Relaxed surfaces of Hf2NPd (P4/nmm)

Miller indices refer to the conventional cell with roughly a = 3.2 Å, c = 11.7 Å. A slab's termination, or an adsorbate's site, needn't be the most stable one. Unless it was free, the lattice is the bulk crystal's, which may come from another functional.

A (001) slab (4 Hf, 2 N and 2 Pd atoms), relaxed in r2SCAN:
8
Lattice="3.3137 0 0 0 3.3137 0 0 0 24.1997" pbc="T T F"
Pd 0.828 0.828 7.401
Hf 2.485 2.485 8.805
Hf 0.828 0.828 11.041
N 2.485 2.485 11.003
N 0.828 0.828 13.196
Hf 2.485 2.485 13.158
Hf 0.828 0.828 15.395
Pd 2.485 2.485 16.799
